Relaxed structures from a DFT study of these cases:
- a regular Si-Si bond with added O near the interface of nitrided SiO2 on Si(001)
- a regular Si-Si bond near the interface of nitrided SiO2 on Si(001)

They can include metastable forms and reference structures, such as a clean host or a free molecule. Learned potentials proposed many of the starting structures, and made any amorphous part.

A periodic cell (H5N9O80Si169), relaxed in HSE06:
263
Lattice="12.1738 0 0 0 12.1738 0 0.1774 0.0424 29.7856" pbc="T T T"
O 0.739 5.751 0.16
O 4.876 9.835 0.189
O 7.216 2.591 0.337
Si 10.702 11.733 0.346
Si 1.614 0.295 0.38
Si 8.763 3.048 0.576
Si 4.024 5.377 0.577
Si 10.77 7.881 0.62
Si 6.369 10.365 0.626
Si 5.781 1.913 0.68
O 1.29 3.399 0.664
Si 3.427 9.273 0.733
Si 8.498 6.99 0.752
Si 0.073 6.336 1.578
Si 9.794 1.261 1.751
Si 1.411 2.203 1.771
Si 10.942 9.882 1.821
Si 4.856 3.662 1.919
Si 8.614 4.96 1.908
Si 3.755 7.288 1.894
Si 7.351 8.642 1.915
Si 6.102 0.035 2.016
Si 2.421 10.933 1.969
Si 11.642 1.842 3.117
Si 10.562 5.44 3.105
Si 1.838 6.756 3.139
Si 8.027 0.615 3.227
Si 6.738 4.322 3.212
Si 3.082 2.968 3.266
Si 5.559 7.917 3.254
Si 9.166 9.287 3.254
Si 0.597 10.303 3.252
Si 4.237 11.641 3.308
Si 9.857 7.329 4.449
Si 0.036 0.024 4.537
Si 7.38 2.473 4.541
Si 11.058 3.649 4.534
Si 2.431 4.883 4.495
Si 6.149 6.105 4.611
Si 1.25 8.508 4.595
Si 4.896 9.76 4.574
Si 3.701 1.244 4.698
Si 8.576 11.028 4.668
Si 9.208 3.079 5.895
Si 0.665 4.276 5.92
Si 4.27 5.488 5.887
Si 8.03 6.723 5.872
Si 11.598 7.92 5.923
Si 3.085 9.135 5.931
Si 6.72 10.381 5.944
Si 1.836 0.622 5.958
Si 5.575 1.858 5.953
Si 10.429 11.613 5.964
Si 6.139 0.024 7.312
Si 9.805 1.268 7.288
Si 1.262 2.467 7.298
Si 4.915 3.687 7.276
Si 8.601 4.907 7.262
Si 0.043 6.101 7.276
Si 3.691 7.302 7.277
Si 7.377 8.535 7.252
Si 11.019 9.755 7.288
Si 2.473 10.96 7.286
Si 7.985 0.627 8.636
Si 3.096 3.067 8.646
Si 6.751 4.309 8.615
Si 10.407 5.511 8.644
Si 1.866 6.706 8.642
Si 5.54 7.917 8.609
Si 9.182 9.154 8.634
Si 4.296 11.583 8.642
Si 11.617 1.869 8.658
Si 0.67 10.345 8.652
Si 0.061 0.016 9.979
Si 3.681 1.232 9.994
Si 7.367 2.466 9.958
Si 11.027 3.703 10.004
Si 2.495 4.898 10.015
Si 6.143 6.119 10.002
Si 9.786 7.334 10.005
Si 1.267 8.521 10.016
Si 4.912 9.738 9.976
Si 8.581 10.973 9.998
Si 5.533 1.849 11.293
Si 9.189 3.092 11.318
Si 6.734 10.354 11.328
Si 10.424 11.575 11.335
Si 1.863 0.61 11.368
Si 0.679 4.279 11.379
Si 4.315 5.546 11.38
Si 7.964 6.716 11.37
Si 11.605 7.941 11.372
Si 3.098 9.122 11.367
Si 6.1 0.018 12.644
Si 9.839 1.265 12.626
Si 4.962 3.681 12.644
Si 1.285 2.438 12.735
Si 8.578 4.878 12.722
Si 12.232 6.115 12.716
Si 7.333 8.542 12.716
Si 11.001 9.771 12.739
Si 2.446 10.931 12.715
Si 3.715 7.358 12.809
Si 7.977 0.674 13.878
Si 3.186 3.046 14.004
Si 4.276 11.556 14.025
Si 11.616 1.816 14.081
Si 6.735 4.276 14.064
Si 10.423 5.465 14.062
Si 1.838 6.725 14.125
Si 9.151 9.164 14.057
Si 0.646 10.319 14.141
Si 5.567 7.984 14.179
Si 7.348 2.407 15.329
Si 2.537 4.837 15.349
Si 8.503 11.079 15.278
Si 3.751 1.218 15.369
Si 9.787 7.297 15.358
Si 11.045 3.671 15.453
Si 6.161 6.059 15.476
Si 4.957 9.881 15.538
Si 12.226 12.153 15.486
Si 1.195 8.507 15.578
Si 5.746 1.271 16.609
Si 9.249 2.757 16.646
Si 1.853 0.897 16.716
Si 0.884 3.871 16.679
Si 4.175 5.823 16.712
Si 7.929 6.975 16.711
Si 6.613 11.213 16.683
Si 10.197 11.889 16.667
Si 3.193 8.89 16.796
Si 11.393 8.056 16.864
H 10.834 9.434 16.876
O 9.848 1.287 16.979
O 3.714 7.359 17.01
O 7.249 8.487 17.008
O 1.35 2.385 17.22
H 5.568 1.83 17.976
O 0.745 4.869 17.954
O 2.298 12.143 17.996
O 8.85 3.417 18.111
O 4.232 5.169 18.209
N 9.967 11.179 18.241
N 7.191 10.807 18.34
N 3.025 9.492 18.437
O 0.427 10.411 18.411
Si 7.05 9.099 18.513
Si 1.959 10.786 18.819
Si 8.408 6.661 19.005
O 5.577 8.742 19.035
Si 8.497 11.665 19.068
O 8.247 1.109 19.234
Si 11.189 7.442 19.238
Si 11.209 10.509 19.235
O 8.127 8.252 19.401
Si 8.349 2.714 19.496
Si 0.847 5.205 19.527
O 7.167 5.785 19.535
Si 4.079 8.74 19.606
Si 3.812 5.593 19.723
N 9.953 6.187 19.652
O 0.429 6.769 19.705
O 3.715 7.195 19.929
O 6.872 3.241 19.954
O 2.348 4.977 20.071
N 10.97 8.97 20.079
O 11.884 4.324 20.268
O 1.985 11.041 20.412
O 11.336 11.668 20.38
Si 6.541 4.713 20.559
O 8.75 11.178 20.598
Si 10.369 4.782 20.681
O 4.947 4.934 20.672
N 9.388 3.295 20.775
O 4.04 9.608 20.979
Si 10.084 11.666 21.409
Si 2.917 10.57 21.644
Si 10.724 8.995 21.809
O 7.326 5 21.949
O 9.853 0.897 22.07
O 10.504 5.325 22.223
Si 9.313 2.39 22.289
O 9.419 8.174 22.278
O 3.479 11.925 22.312
O 10.459 10.485 22.416
O 12.025 8.473 22.619
O 2.148 9.708 22.759
O 7.854 2.215 23.016
O 5.841 0.502 23.084
O 10.377 3.004 23.321
Si 7.033 5.647 23.398
Si 10.985 4.479 23.522
O 5.436 5.534 23.474
Si 4.308 0.304 23.568
O 0.417 4.431 23.624
O 7.419 7.21 23.562
Si 0.938 9.117 23.63
Si 8.724 8.163 23.75
Si 6.985 1.224 23.978
O 2.888 5.255 24.019
O 3.845 1.751 24.165
O 8.37 9.647 24.323
O 7.773 4.776 24.546
O 7.913 0.072 24.576
Si 4.365 5.431 24.645
O 1.413 7.93 24.614
O 0.368 10.293 24.567
Si 1.566 4.647 24.726
H 9.637 7.533 24.695
O 4.169 11.383 24.752
O 10.351 5.032 24.896
O 10.276 11.433 25.092
O 6.181 1.96 25.219
Si 8.72 10.994 25.167
Si 4.624 2.453 25.433
O 4.654 4.073 25.479
O 4.529 6.779 25.52
O 1.885 3.308 25.561
Si 8.963 4.64 25.641
Si 11.652 10.915 25.747
O 1.089 5.662 25.865
O 5.355 9.383 25.92
Si 0.884 7.232 25.973
Si 4.356 10.649 26.161
O 9.051 3.151 26.27
O 11.489 7.429 26.251
Si 5.258 7.856 26.486
O 0.328 12.053 26.505
O 2.977 10 26.729
O 8.357 10.778 26.725
O 8.705 5.657 26.846
O 6.73 7.36 26.843
N 3.778 2.053 26.905
O 11.256 9.868 26.904
Si 2.292 2.936 27.085
O 1.683 7.787 27.246
O 9.208 8.194 27.272
Si 10.804 8.399 27.339
O 4.836 11.751 27.263
O 10.801 1.515 27.497
Si 8.146 7.004 27.506
Si 9.394 2.28 27.6
O 1.159 2.014 27.728
Si 2.859 8.736 27.745
Si 12.238 0.852 27.773
H 7.272 1.355 27.796
O 4.278 7.943 27.774
N 8.236 1.06 27.867
Si 4.207 0.856 28.059
O 2.334 4.235 28.075
Si 8.445 11.562 28.139
O 11.329 8.099 28.822
O 9.528 3.32 28.854
O 9.867 11.346 28.909
O 2.948 0.436 28.99
O 5.344 1.486 29.022
O 7.959 6.773 29.079
O 7.309 10.866 29.054
H 5.105 5.624 29.202
O 2.569 9.186 29.254
N 0.212 0.121 29.358
Si 2.084 4.689 29.629
